Relaxed structures: Fm-3m KH(100) on Ia-3 Sc2O3(110)

9 cells of KH(100) on 2 of Sc2O3(110), with [01-3] along [1-1-1]; the film is strained by +1.0% and −4.7% in the plane and +0.6% along its normal. The learned potential PET-MAD placed the film on the substrate, for up to three pairs of terminations. DFT then relaxed up to 6 Å on each side of the interface, with the rest of the substrate held and the rest of the film rigid, and the same atoms of each slab alone.

The interface (63 H, 63 K, 144 O and 96 Sc atoms), relaxed in r2SCAN+rVV10:
366
Lattice="8.5228 0 0 2.8409 16.0708 0 0 0 51.84" pbc="T T F"
O 5.066 3.939 6.586
O 2.225 11.974 6.586
O 7.678 1.97 6.667
O 4.837 10.005 6.667
O 3.161 1.71 6.819
Sc 1.153 2.233 6.84
O 2.603 6.439 6.801
O 8.843 9.745 6.819
Sc 6.835 10.268 6.84
O 8.285 14.475 6.801
Sc 7.046 3.997 7.008
Sc 9.928 8.003 7.022
Sc 4.205 12.033 7.008
Sc 7.087 16.039 7.022
O 9.224 4.106 7.148
O 6.383 12.142 7.148
Sc 4.493 5.791 7.174
O 6.591 6.009 7.169
Sc 10.175 13.826 7.174
O 3.75 14.044 7.169
Sc 4.391 2.844 8.179
Sc 10.073 10.88 8.179
O 8.939 7.025 8.414
O 6.098 15.06 8.414
O 5.226 0.878 8.472
O 0.933 1.186 8.495
Sc 1.641 5.304 8.489
O 2.385 8.913 8.472
O 6.615 9.222 8.495
Sc 7.323 13.339 8.489
Sc 7.297 1.265 8.572
Sc 4.456 9.301 8.572
O 3.645 4.728 8.718
O 4.749 7.262 8.732
O 9.327 12.763 8.718
O 10.431 15.297 8.732
O 6.461 3.25 8.775
Sc 6.863 7.117 8.822
O 3.62 11.286 8.775
Sc 4.022 15.153 8.822
O 0.826 4.019 9.979
O 6.508 12.054 9.979
Sc 4.036 0.143 10.115
O 3.503 2.229 10.053
Sc 9.718 8.178 10.115
O 9.185 10.264 10.053
O 6.346 5.679 10.262
Sc 4.25 6.023 10.337
O 3.506 13.715 10.262
Sc 9.932 14.059 10.337
Sc 1.421 2.01 10.353
O 2.167 6.352 10.377
Sc 7.103 10.045 10.353
O 7.848 14.387 10.377
O 7.85 1.783 10.578
Sc 7.31 3.865 10.576
O 7.72 8.019 10.648
O 5.009 9.818 10.578
Sc 4.469 11.9 10.576
O 4.879 16.054 10.648
Sc 1.623 4.879 11.8
Sc 7.305 12.914 11.8
O 4.864 0.724 11.889
O 4.864 7.308 11.884
O 2.023 8.759 11.889
O 10.545 15.344 11.884
Sc 4.059 2.727 12.048
O 3.78 4.787 11.958
Sc 6.9 6.744 12.048
Sc 9.741 10.762 12.048
O 9.461 12.823 11.958
Sc 4.059 14.78 12.048
O 6.095 3.15 12.138
O 3.254 11.186 12.138
O 1.902 2.818 12.206
O 8.11 5.013 12.212
O 7.584 10.853 12.206
O 5.269 13.048 12.212
Sc 6.9 1.148 12.296
Sc 4.059 9.183 12.296
O 1.902 5.987 13.539
Sc 4.059 6.17 13.539
O 7.851 7.935 13.466
O 7.584 14.022 13.539
Sc 9.741 14.205 13.539
O 5.011 15.97 13.466
O 8.11 2.155 13.714
O 5.269 10.191 13.714
Sc 4.261 0 13.788
Sc 7.102 4.018 13.788
Sc 1.42 8.035 13.788
Sc 4.261 12.053 13.788
O 6.095 5.88 13.861
O 3.254 13.916 13.861
Sc 1.623 1.865 14.036
O 3.78 2.048 14.036
Sc 7.305 9.901 14.036
O 9.461 10.084 14.036
O 6.353 0.101 14.11
O 3.512 8.136 14.11
Sc 7.305 6.888 15.279
Sc 4.464 14.923 15.279
O 6.095 3.023 15.364
O 8.11 4.885 15.437
O 3.78 5.217 15.369
O 3.254 11.058 15.364
O 5.269 12.921 15.437
O 9.462 13.253 15.369
Sc 7.305 1.291 15.527
Sc 1.623 5.309 15.527
Sc 4.464 9.327 15.527
Sc 7.305 13.344 15.527
O 1.902 3.248 15.617
O 7.584 11.284 15.617
O 0.818 0.727 15.691
O 9.341 7.311 15.686
O 6.5 8.762 15.691
O 6.5 15.347 15.686
Sc 4.059 3.157 15.776
Sc 9.741 11.192 15.776
O 3.659 8.032 16.945
O 9.341 16.068 16.945
Sc 6.9 4.161 17.019
O 6.353 6.255 17.019
Sc 4.059 12.197 17.019
O 3.512 14.29 17.019
O 3.512 1.679 17.193
O 9.194 9.715 17.193
Sc 1.421 2.009 17.267
O 7.852 2.338 17.341
Sc 4.261 6.027 17.267
Sc 7.102 10.044 17.267
O 5.011 10.374 17.341
Sc 9.943 14.062 17.267
O 2.17 5.798 17.515
Sc 1.623 7.892 17.515
O 7.851 13.833 17.515
Sc 7.305 15.928 17.515
O 4.864 4.021 17.589
O 10.545 12.056 17.589
Sc 7.305 0.861 18.759
O 2.023 3.291 18.843
O 7.705 4.742 18.848
Sc 4.464 8.896 18.759
O 7.705 11.326 18.843
O 4.864 12.777 18.848
O 0.939 0.77 18.917
O 6.62 8.805 18.917
Sc 4.059 2.727 19.007
Sc 6.9 6.744 19.007
Sc 9.741 10.762 19.007
Sc 4.059 14.78 19.007
O 8.935 7.168 19.097
O 6.095 15.203 19.097
O 5.269 0.995 19.17
O 4.743 6.836 19.165
O 2.428 9.03 19.17
O 10.425 14.871 19.165
Sc 1.218 5.165 19.255
Sc 6.9 13.201 19.255
O 5.011 3.917 20.424
O 2.17 11.952 20.424
O 7.584 1.969 20.498
Sc 1.218 2.152 20.498
O 4.743 10.005 20.498
Sc 6.9 10.188 20.498
Sc 4.261 0 20.747
Sc 7.102 4.018 20.747
O 2.428 6.173 20.673
Sc 1.421 8.035 20.747
Sc 4.261 12.053 20.747
O 8.11 14.208 20.673
O 3.254 1.862 20.82
O 8.935 9.898 20.82
Sc 4.464 5.883 20.995
O 6.62 6.066 20.995
Sc 10.146 13.919 20.995
O 3.78 14.101 20.995
O 9.194 4.119 21.069
O 6.353 12.154 21.069
Sc 4.488 2.872 22.217
Sc 10.136 10.921 22.242
O 0.964 1.149 22.291
O 8.901 7.035 22.308
O 6.597 9.209 22.304
O 6.111 15.076 22.322
O 5.299 0.855 22.369
Sc 7.33 1.265 22.446
O 2.41 8.898 22.406
Sc 1.635 5.301 22.467
O 4.72 7.275 22.541
Sc 4.433 9.331 22.458
Sc 7.331 13.357 22.451
O 6.525 3.288 22.627
O 3.652 4.74 22.623
O 10.445 15.28 22.608
Sc 6.851 7.174 22.674
O 3.65 11.344 22.662
O 9.353 12.785 22.656
Sc 4.06 15.193 22.71
O 6.471 12.034 23.849
O 3.556 2.203 23.923
O 0.867 3.972 23.877
Sc 9.686 8.133 23.936
O 9.106 10.212 23.913
Sc 4.123 0.141 23.972
O 6.295 5.683 24.079
Sc 1.485 2.004 24.202
Sc 7.024 10.025 24.195
O 3.53 13.738 24.201
Sc 4.186 6.028 24.251
O 2.137 6.344 24.273
O 7.882 14.387 24.276
O 7.909 1.755 24.401
Sc 7.331 3.892 24.448
O 4.958 9.798 24.45
Sc 9.958 14.041 24.368
O 7.649 8.031 24.595
Sc 4.396 11.887 24.569
O 4.93 16.068 24.558
Sc 7.307 12.8 25.512
Sc 1.634 4.745 25.669
O 3.728 4.725 25.72
O 9.365 12.665 25.732
O 4.955 0.744 25.783
Sc 6.81 6.693 25.752
O 4.855 7.327 25.8
O 1.879 8.683 25.783
Sc 4.126 2.772 25.867
O 6.179 3.113 25.902
Sc 9.567 10.659 25.869
Sc 4.177 14.824 25.86
Sc 6.884 1.134 25.983
O 1.957 2.747 26.033
O 8.178 5.232 25.978
Sc 3.778 9.089 25.995
O 3.159 11.054 25.967
O 10.71 15.351 25.979
O 7.452 10.793 26.053
O 5.413 13.218 26.137
H 4.822 15.673 27.744
H 1.627 5.047 27.948
H 6.821 6.909 27.896
K 9.455 7.565 27.923
H 7.402 1.497 27.975
K 4.144 5.934 27.966
H 3.905 8.903 28.04
H 9.221 10.175 28.045
H 4.215 2.829 28.07
K 7.157 4.109 28.078
K 6.508 9.531 28.064
K 2.181 12.252 28.155
K 4.613 0.181 28.286
K 1.6 2.246 28.398
K 6.156 12.971 28.617
H 8.58 13.938 28.752
K 10.92 15.28 28.773
H 3.937 13.42 29.495
K 2.833 8.844 30.698
K 4.404 3.291 30.948
H 3.688 6.072 30.929
H 7.021 4.313 30.983
K 1.143 5.192 31.02
K 6.229 6.95 31.05
H 8.807 7.808 30.957
H 5.463 9.594 31
H 5.199 0.64 31.112
H 1.832 2.46 31.139
K 7.969 10.482 31.184
K 5.473 15.598 31.198
K 7.726 1.729 31.33
H 10.334 11.362 31.34
K 9.195 13.983 31.323
H 6.703 13.028 31.363
K 4.274 12.027 31.464
H 2.9 15.411 31.463
K 5.461 0.674 34.024
H 7.987 1.567 34.024
K 1.989 2.46 34.024
H 4.514 3.353 34.024
K 7.04 4.245 34.024
H 1.042 5.138 34.024
K 3.567 6.031 34.024
H 6.093 6.924 34.024
K 8.618 7.817 34.024
H 2.62 8.71 34.024
K 5.146 9.602 34.024
H 7.671 10.495 34.024
K 10.196 11.388 34.024
H 4.199 12.281 34.024
K 6.724 13.174 34.024
H 9.249 14.067 34.024
K 3.252 14.959 34.024
H 5.777 15.852 34.024
H 5.461 0.674 36.852
K 7.987 1.567 36.852
H 1.989 2.46 36.852
K 4.514 3.353 36.852
H 7.04 4.245 36.852
K 1.042 5.138 36.852
H 3.567 6.031 36.852
K 6.093 6.924 36.852
H 8.618 7.817 36.852
K 2.62 8.71 36.852
H 5.146 9.602 36.852
K 7.671 10.495 36.852
H 10.196 11.388 36.852
K 4.199 12.281 36.852
H 6.724 13.174 36.852
K 9.249 14.067 36.852
H 3.252 14.959 36.852
K 5.777 15.852 36.852
K 5.461 0.674 39.679
H 7.987 1.567 39.679
K 1.989 2.46 39.679
H 4.514 3.353 39.679
K 7.04 4.245 39.679
H 1.042 5.138 39.679
K 3.567 6.031 39.679
H 6.093 6.924 39.679
K 8.618 7.817 39.679
H 2.62 8.71 39.679
K 5.146 9.602 39.679
H 7.671 10.495 39.679
K 10.196 11.388 39.679
H 4.199 12.281 39.679
K 6.724 13.174 39.679
H 9.249 14.067 39.679
K 3.252 14.959 39.679
H 5.777 15.852 39.679
H 5.464 0.68 42.492
K 7.99 1.572 42.487
H 1.992 2.466 42.492
K 4.518 3.358 42.487
H 7.042 4.252 42.492
K 1.045 5.144 42.487
H 3.57 6.037 42.492
K 6.096 6.929 42.487
H 8.621 7.823 42.492
K 2.624 8.715 42.487
H 5.148 9.609 42.492
K 7.674 10.501 42.487
H 10.199 11.394 42.492
K 4.202 12.286 42.487
H 6.727 13.18 42.492
K 9.252 14.072 42.487
H 3.254 14.966 42.492
K 5.78 15.857 42.487
K 5.458 0.674 45.322
H 7.98 1.564 45.273
K 1.985 2.46 45.322
H 4.508 3.35 45.273
K 7.036 4.245 45.322
H 1.036 5.136 45.273
K 3.564 6.031 45.322
H 6.086 6.921 45.273
K 8.614 7.817 45.322
H 2.614 8.707 45.273
K 5.142 9.602 45.322
H 7.664 10.492 45.273
K 10.193 11.388 45.322
H 4.192 12.278 45.273
K 6.72 13.174 45.322
H 9.243 14.064 45.273
K 3.248 14.959 45.322
H 5.77 15.849 45.273

The strained slab of Fm-3m KH(100) alone (63 H and 63 K atoms), relaxed in r2SCAN+rVV10:
126
Lattice="8.5228 0 0 2.8409 16.0708 0 0 0 30.24" pbc="T T F"
K 7.053 4.233 6.647
K 5.161 9.588 6.649
K 10.212 11.373 6.648
K 3.266 14.952 6.65
K 5.475 0.66 6.656
H 7.995 1.559 6.706
K 2.002 2.452 6.657
H 4.521 3.343 6.705
H 1.05 5.125 6.711
K 3.579 6.02 6.656
H 6.104 6.905 6.7
K 8.628 7.809 6.661
H 2.629 8.693 6.7
H 7.68 10.483 6.708
H 4.209 12.266 6.7
K 6.736 13.165 6.654
H 9.265 14.051 6.702
H 5.789 15.846 6.698
H 5.475 0.657 9.484
K 8 1.56 9.495
H 2.001 2.444 9.492
K 4.536 3.331 9.491
H 7.049 4.236 9.489
K 1.059 5.13 9.496
H 3.579 6.018 9.489
K 6.109 6.909 9.491
H 8.63 7.807 9.492
K 2.642 8.691 9.493
H 5.16 9.589 9.478
K 7.684 10.488 9.496
H 10.212 11.366 9.488
K 4.213 12.274 9.489
H 6.738 13.166 9.478
K 9.269 14.042 9.49
H 3.268 14.942 9.48
K 5.792 15.843 9.494
K 5.48 0.661 12.295
H 8.005 1.554 12.295
K 2.008 2.446 12.295
H 4.533 3.339 12.295
K 7.058 4.232 12.295
H 1.061 5.125 12.295
K 3.586 6.018 12.295
H 6.111 6.911 12.295
K 8.637 7.803 12.295
H 2.639 8.696 12.295
K 5.164 9.589 12.295
H 7.69 10.482 12.295
K 10.215 11.375 12.295
H 4.217 12.268 12.295
K 6.743 13.16 12.295
H 9.268 14.053 12.295
K 3.27 14.946 12.295
H 5.796 15.839 12.295
H 5.48 0.661 15.122
K 8.005 1.554 15.122
H 2.008 2.446 15.122
K 4.533 3.339 15.122
H 7.058 4.232 15.122
K 1.061 5.125 15.122
H 3.586 6.018 15.122
K 6.111 6.911 15.122
H 8.637 7.803 15.122
K 2.639 8.696 15.122
H 5.164 9.589 15.122
K 7.69 10.482 15.122
H 10.215 11.375 15.122
K 4.217 12.268 15.122
H 6.743 13.16 15.122
K 9.268 14.053 15.122
H 3.27 14.946 15.122
K 5.796 15.839 15.122
K 5.48 0.661 17.95
H 8.005 1.554 17.95
K 2.008 2.446 17.95
H 4.533 3.339 17.95
K 7.058 4.232 17.95
H 1.061 5.125 17.95
K 3.586 6.018 17.95
H 6.111 6.911 17.95
K 8.637 7.803 17.95
H 2.639 8.696 17.95
K 5.164 9.589 17.95
H 7.69 10.482 17.95
K 10.215 11.375 17.95
H 4.217 12.268 17.95
K 6.743 13.16 17.95
H 9.268 14.053 17.95
K 3.27 14.946 17.95
H 5.796 15.839 17.95
H 5.483 0.667 20.762
K 8.008 1.559 20.758
H 2.01 2.453 20.762
K 4.536 3.345 20.758
H 7.061 4.238 20.762
K 1.064 5.13 20.758
H 3.589 6.024 20.762
K 6.115 6.916 20.758
H 8.639 7.81 20.762
K 2.642 8.701 20.758
H 5.167 9.595 20.762
K 7.693 10.487 20.758
H 10.218 11.381 20.762
K 4.221 12.273 20.758
H 6.745 13.167 20.762
K 9.271 14.058 20.758
H 3.273 14.952 20.762
K 5.799 15.844 20.758
H 7.999 1.551 23.544
H 4.527 3.336 23.544
H 1.054 5.122 23.544
H 6.105 6.908 23.544
H 2.632 8.693 23.544
H 7.683 10.479 23.544
H 4.211 12.265 23.544
H 9.261 14.05 23.544
H 5.789 15.836 23.544
K 5.476 0.661 23.593
K 2.004 2.446 23.593
K 7.055 4.232 23.593
K 3.582 6.018 23.593
K 8.633 7.803 23.593
K 5.161 9.589 23.593
K 10.211 11.375 23.593
K 6.739 13.16 23.593
K 3.267 14.946 23.593

The interface (63 H, 63 K, 144 O and 96 Sc atoms), relaxed in r2SCAN+rVV10:
366
Lattice="8.5228 0 0 2.8409 16.0708 0 0 0 51.84" pbc="T T F"
O 0.885 1.275 6.589
O 8.838 6.831 6.584
O 6.566 9.31 6.589
O 5.997 14.866 6.584
O 5.252 0.991 6.674
Sc 4.626 2.942 6.705
O 3.568 4.7 6.746
O 2.411 9.026 6.674
Sc 10.308 10.978 6.705
O 9.25 12.736 6.746
Sc 7.327 1.28 6.89
O 6.525 3.292 6.902
Sc 1.642 5.369 6.867
O 4.826 7.355 6.946
Sc 4.486 9.315 6.89
O 3.684 11.327 6.902
Sc 7.324 13.404 6.867
O 10.508 15.391 6.946
Sc 6.908 7.319 7.034
Sc 4.067 15.355 7.034
Sc 4.08 0.155 8.088
O 0.819 4.048 8.069
Sc 9.762 8.191 8.088
O 6.501 12.084 8.069
O 3.53 2.274 8.228
O 9.212 10.309 8.228
Sc 4.32 6.022 8.328
Sc 10.002 14.057 8.328
Sc 1.431 2.044 8.392
O 6.374 5.714 8.378
Sc 7.113 10.079 8.392
O 3.533 13.749 8.378
O 2.201 6.366 8.495
O 7.883 14.401 8.495
O 2.016 0.049 8.748
Sc 7.308 3.912 8.689
O 7.698 8.085 8.748
Sc 4.467 11.947 8.689
O 7.886 1.825 8.758
O 5.045 9.86 8.758
O 4.854 0.717 9.99
Sc 1.647 4.875 9.96
O 4.861 7.302 10.007
O 2.013 8.752 9.99
Sc 7.329 12.911 9.96
O 10.543 15.338 10.007
O 3.778 4.79 10.077
O 9.46 12.826 10.077
Sc 4.061 2.735 10.203
Sc 6.884 6.75 10.178
Sc 9.743 10.771 10.203
Sc 4.043 14.786 10.178
O 1.901 2.85 10.336
O 6.09 3.157 10.26
O 8.123 5.02 10.335
O 7.583 10.886 10.336
O 3.248 11.193 10.26
O 5.282 13.055 10.335
Sc 6.887 1.134 10.427
Sc 4.046 9.169 10.427
O 1.902 5.987 11.646
Sc 4.059 6.17 11.646
O 7.851 7.935 11.572
O 7.584 14.022 11.646
Sc 9.741 14.205 11.646
O 5.011 15.97 11.572
O 8.11 2.155 11.82
O 5.269 10.191 11.82
Sc 4.261 0 11.894
Sc 7.102 4.018 11.894
Sc 1.42 8.035 11.894
Sc 4.261 12.053 11.894
O 6.095 5.88 11.968
O 3.254 13.916 11.968
Sc 1.623 1.865 12.142
O 3.78 2.048 12.142
Sc 7.305 9.901 12.142
O 9.461 10.084 12.142
O 6.353 0.101 12.216
O 3.512 8.136 12.216
Sc 7.305 6.888 13.385
Sc 4.464 14.923 13.385
O 6.095 3.023 13.47
O 8.11 4.885 13.544
O 3.78 5.217 13.475
O 3.254 11.058 13.47
O 5.269 12.921 13.544
O 9.462 13.253 13.475
Sc 7.305 1.291 13.634
Sc 1.623 5.309 13.634
Sc 4.464 9.327 13.634
Sc 7.305 13.344 13.634
O 1.902 3.248 13.724
O 7.584 11.284 13.724
O 0.818 0.727 13.797
O 9.341 7.311 13.792
O 6.5 8.762 13.797
O 6.5 15.347 13.792
Sc 4.059 3.157 13.882
Sc 9.741 11.192 13.882
Sc 6.9 4.161 15.125
O 6.353 6.255 15.125
O 3.659 8.032 15.051
Sc 4.059 12.197 15.125
O 3.512 14.29 15.125
O 9.341 16.068 15.051
O 3.512 1.679 15.3
O 9.194 9.715 15.3
Sc 1.421 2.009 15.373
O 7.852 2.338 15.447
Sc 4.261 6.027 15.373
Sc 7.102 10.044 15.373
O 5.011 10.374 15.447
Sc 9.943 14.062 15.373
O 2.17 5.798 15.622
Sc 1.623 7.892 15.622
O 7.851 13.833 15.622
Sc 7.305 15.928 15.622
O 4.864 4.021 15.695
O 10.545 12.056 15.695
Sc 7.305 0.861 16.865
O 2.023 3.291 16.949
Sc 4.464 8.896 16.865
O 7.705 11.326 16.949
O 0.939 0.77 17.023
O 7.705 4.742 16.955
O 6.62 8.805 17.023
O 4.864 12.777 16.955
Sc 4.059 2.727 17.113
Sc 6.9 6.744 17.113
Sc 9.741 10.762 17.113
Sc 4.059 14.78 17.113
O 8.935 7.168 17.203
O 6.095 15.203 17.203
O 5.269 0.995 17.277
O 4.743 6.836 17.271
O 2.428 9.03 17.277
O 10.425 14.871 17.271
Sc 1.218 5.165 17.361
Sc 6.9 13.201 17.361
O 5.011 3.917 18.531
O 2.17 11.952 18.531
O 7.584 1.969 18.604
Sc 1.218 2.152 18.605
O 4.743 10.005 18.604
Sc 6.9 10.188 18.605
O 2.428 6.173 18.779
O 8.11 14.208 18.779
Sc 4.261 0 18.853
O 3.254 1.862 18.927
Sc 7.102 4.018 18.853
Sc 1.421 8.035 18.853
O 8.935 9.898 18.927
Sc 4.261 12.053 18.853
Sc 4.464 5.883 19.101
O 6.62 6.066 19.101
Sc 10.146 13.919 19.101
O 3.78 14.101 19.101
O 9.194 4.119 19.175
O 6.353 12.154 19.175
Sc 4.464 2.87 20.344
Sc 10.146 10.905 20.344
O 0.939 1.2 20.434
O 8.935 7.04 20.429
O 6.62 9.235 20.434
O 6.095 15.076 20.429
O 5.269 0.867 20.503
O 2.428 8.903 20.503
Sc 7.305 1.291 20.593
Sc 1.623 5.309 20.593
Sc 4.464 9.327 20.593
Sc 7.305 13.344 20.593
O 4.743 7.266 20.683
O 10.425 15.301 20.683
O 6.5 3.294 20.751
O 3.659 4.745 20.756
Sc 6.9 7.174 20.841
O 3.659 11.329 20.751
O 9.341 12.78 20.756
Sc 4.059 15.21 20.841
Sc 4.051 0.146 22.047
O 0.828 4.022 21.995
O 9.159 10.264 22.043
O 6.458 12.077 21.992
O 3.516 2.233 22.052
Sc 9.723 8.186 22.075
Sc 1.428 2.005 22.315
O 6.361 5.692 22.26
Sc 4.278 6.037 22.319
Sc 7.076 10.043 22.292
O 3.506 13.748 22.289
Sc 9.943 14.071 22.337
O 2.19 6.375 22.382
O 7.843 14.401 22.377
Sc 7.347 3.867 22.531
Sc 4.457 11.915 22.54
O 7.874 1.781 22.587
O 4.999 9.82 22.563
O 7.68 8.04 22.668
O 4.867 16.069 22.687
O 4.946 0.757 23.814
Sc 1.703 4.938 23.821
Sc 7.287 12.945 23.791
O 3.808 4.816 23.944
O 4.878 7.323 23.928
O 1.981 8.769 23.887
O 9.401 12.823 23.942
Sc 4.128 2.782 24.008
Sc 9.679 10.759 24.042
O 10.522 15.347 23.954
Sc 6.874 6.726 24.116
O 3.202 11.151 24.095
O 1.966 2.867 24.163
O 6.188 3.141 24.18
O 8.172 5.053 24.195
O 7.542 10.87 24.157
Sc 4.019 14.773 24.194
O 5.226 13.009 24.29
Sc 6.992 1.157 24.443
Sc 4.051 9.173 24.352
Sc 4.28 0.039 25.536
O 7.52 14.098 25.454
Sc 9.621 14.226 25.541
Sc 7.273 4.06 25.627
O 1.943 6.007 25.556
Sc 4.044 6.266 25.562
O 7.77 7.904 25.55
Sc 4.108 11.99 25.625
O 4.976 16.009 25.57
O 8.242 2.199 25.744
O 5.28 10.264 25.716
O 5.987 5.59 25.765
Sc 1.428 8.039 25.776
Sc 7.302 9.785 25.838
O 3.068 13.699 25.785
Sc 1.781 1.865 25.879
O 3.836 2.056 25.903
O 3.442 8.159 26.031
O 9.345 10.102 25.957
O 6.25 0.08 26.172
K 6.649 12.682 27.489
H 9.322 13.45 27.586
H 7.586 4.272 27.713
H 3.883 11.784 27.739
H 1.872 2.581 27.809
K 4.743 3.51 27.787
H 4.179 6.064 27.783
K 6.984 6.868 27.877
H 7.097 10.016 27.925
H 9.708 7.928 27.951
K 1.662 5.277 28.093
K 4.375 9.168 28.064
K 7.952 1.672 28.248
K 3.343 14.384 28.187
K 9.753 10.836 28.294
K 8.075 15.564 28.691
H 5.787 14.579 28.9
H 5.649 1.805 29.3
K 3.373 2.478 30.935
H 7.308 7.1 30.859
K 9.889 7.978 30.873
H 3.934 8.975 30.911
H 10.596 14.349 30.878
H 2.193 5.291 30.952
K 6.564 9.805 31.037
H 0.711 1.706 31.103
K 8.194 4.368 31.104
K 4.729 6.205 31.077
H 9.119 10.735 31.076
K 3.14 11.647 31.204
K 8.02 13.326 31.249
K 4.744 15.134 31.244
H 5.615 12.326 31.403
H 7.233 15.907 31.441
K 6.698 1.03 31.469
H 5.681 3.776 31.474
H 6.775 0.857 34.031
K 0.777 1.75 34.031
H 3.302 2.642 34.031
K 5.828 3.535 34.031
H 8.353 4.428 34.031
K 2.355 5.321 34.031
H 4.881 6.214 34.031
K 7.406 7.106 34.031
H 9.931 7.999 34.031
K 3.934 8.892 34.031
H 6.459 9.785 34.031
K 8.984 10.678 34.031
H 2.987 11.57 34.031
K 5.512 12.463 34.031
H 8.037 13.356 34.031
K 10.562 14.249 34.031
H 4.565 15.142 34.031
K 7.09 16.035 34.031
K 6.775 0.857 36.858
H 0.777 1.75 36.858
K 3.302 2.642 36.858
H 5.828 3.535 36.858
K 8.353 4.428 36.858
H 2.355 5.321 36.858
K 4.881 6.214 36.858
H 7.406 7.106 36.858
K 9.931 7.999 36.858
H 3.934 8.892 36.858
K 6.459 9.785 36.858
H 8.984 10.678 36.858
K 2.987 11.57 36.858
H 5.512 12.463 36.858
K 8.037 13.356 36.858
H 10.562 14.249 36.858
K 4.565 15.142 36.858
H 7.09 16.035 36.858
H 6.775 0.857 39.686
K 0.777 1.75 39.686
H 3.302 2.642 39.686
K 5.828 3.535 39.686
H 8.353 4.428 39.686
K 2.355 5.321 39.686
H 4.881 6.214 39.686
K 7.406 7.106 39.686
H 9.931 7.999 39.686
K 3.934 8.892 39.686
H 6.459 9.785 39.686
K 8.984 10.678 39.686
H 2.987 11.57 39.686
K 5.512 12.463 39.686
H 8.037 13.356 39.686
K 10.562 14.249 39.686
H 4.565 15.142 39.686
K 7.09 16.035 39.686
K 6.778 0.862 42.494
H 0.78 1.756 42.498
K 3.306 2.647 42.494
H 5.83 3.541 42.498
K 8.356 4.433 42.494
H 2.358 5.327 42.498
K 4.884 6.219 42.494
H 7.409 7.113 42.498
K 9.934 8.004 42.494
H 3.936 8.898 42.498
K 6.462 9.79 42.494
H 8.987 10.684 42.498
K 2.99 11.576 42.494
H 5.515 12.47 42.498
K 8.04 13.361 42.494
H 10.565 14.255 42.498
K 4.568 15.147 42.494
H 7.093 16.041 42.498
H 6.768 0.854 45.28
K 0.773 1.749 45.329
H 3.296 2.639 45.28
K 5.824 3.535 45.329
H 8.346 4.425 45.28
K 2.352 5.321 45.329
H 4.874 6.211 45.28
K 7.402 7.106 45.329
H 9.925 7.996 45.28
K 3.93 8.892 45.329
H 6.452 9.782 45.28
K 8.981 10.678 45.329
H 2.98 11.568 45.28
K 5.508 12.463 45.329
H 8.031 13.353 45.28
K 10.559 14.249 45.329
H 4.558 15.139 45.28
K 7.087 16.035 45.329
